Relaxed point defects in Er5Ge3Os (P63/mcm)

Each is one defect in a periodic cell, named by the atoms that it adds and removes. Nearby atoms may have rearranged, and its site needn't be the most stable one. Unless it was free, the lattice is the bulk crystal's, which may come from another functional.

One Os vacancy (Er30Ge18Os5), relaxed in r2SCAN:
53
Lattice="8.619 0 -6.4023 -4.3095 7.4643 -6.4023 4.3095 7.4643 6.4023" pbc="T T T"
Os 4.302 7.47 -9.483
Er 5.413 5.549 -7.954
Er 2.085 7.471 -7.954
Er 5.412 9.392 -7.957
Ge 6.918 2.943 -7.908
Ge -0.924 7.471 -7.908
Ge 6.917 11.998 -7.909
Er 4.321 2.482 -6.393
Er -0.025 4.994 -6.393
Er 8.615 4.96 -6.393
Os 4.304 7.471 -6.41
Er 8.61 9.984 -6.393
Er 7.564 1.823 -4.75
Ge 1.714 2.987 -4.786
Ge 6.06 4.429 -4.774
Er 3.226 5.603 -4.801
Er -2.219 7.472 -4.751
Ge 0.791 7.472 -4.772
Er 6.459 7.471 -4.799
Ge 9.481 7.472 -4.789
Er 3.226 9.338 -4.801
Ge 6.059 10.513 -4.767
Ge 1.715 11.955 -4.791
Er 7.564 13.119 -4.75
Er 4.305 2.503 -3.192
Er 0 4.989 -3.192
Er 8.606 4.987 -3.192
Os 4.302 7.469 -3.193
Er 0.003 9.956 -3.192
Er 8.608 9.955 -3.192
Er 4.3 12.44 -3.192
Er 1.045 1.827 -1.635
Ge 6.892 2.988 -1.594
Ge 2.549 4.432 -1.615
Er 5.382 5.605 -1.583
Ge -0.874 7.471 -1.594
Er 2.147 7.472 -1.583
Ge 7.815 7.471 -1.612
Er 10.822 7.47 -1.634
Er 5.381 9.338 -1.586
Ge 2.547 10.513 -1.609
Ge 6.892 11.954 -1.597
Er 1.042 13.12 -1.636
Er 4.282 2.485 0.009
Er 8.635 4.994 0.009
Os 4.304 7.472 0.027
Ge 1.69 2.945 1.526
Ge 9.53 7.471 1.526
Ge 1.69 11.999 1.525
Er 3.194 5.551 1.574
Er 6.521 7.471 1.573
Er 3.193 9.394 1.568
Os 4.302 7.476 3.1
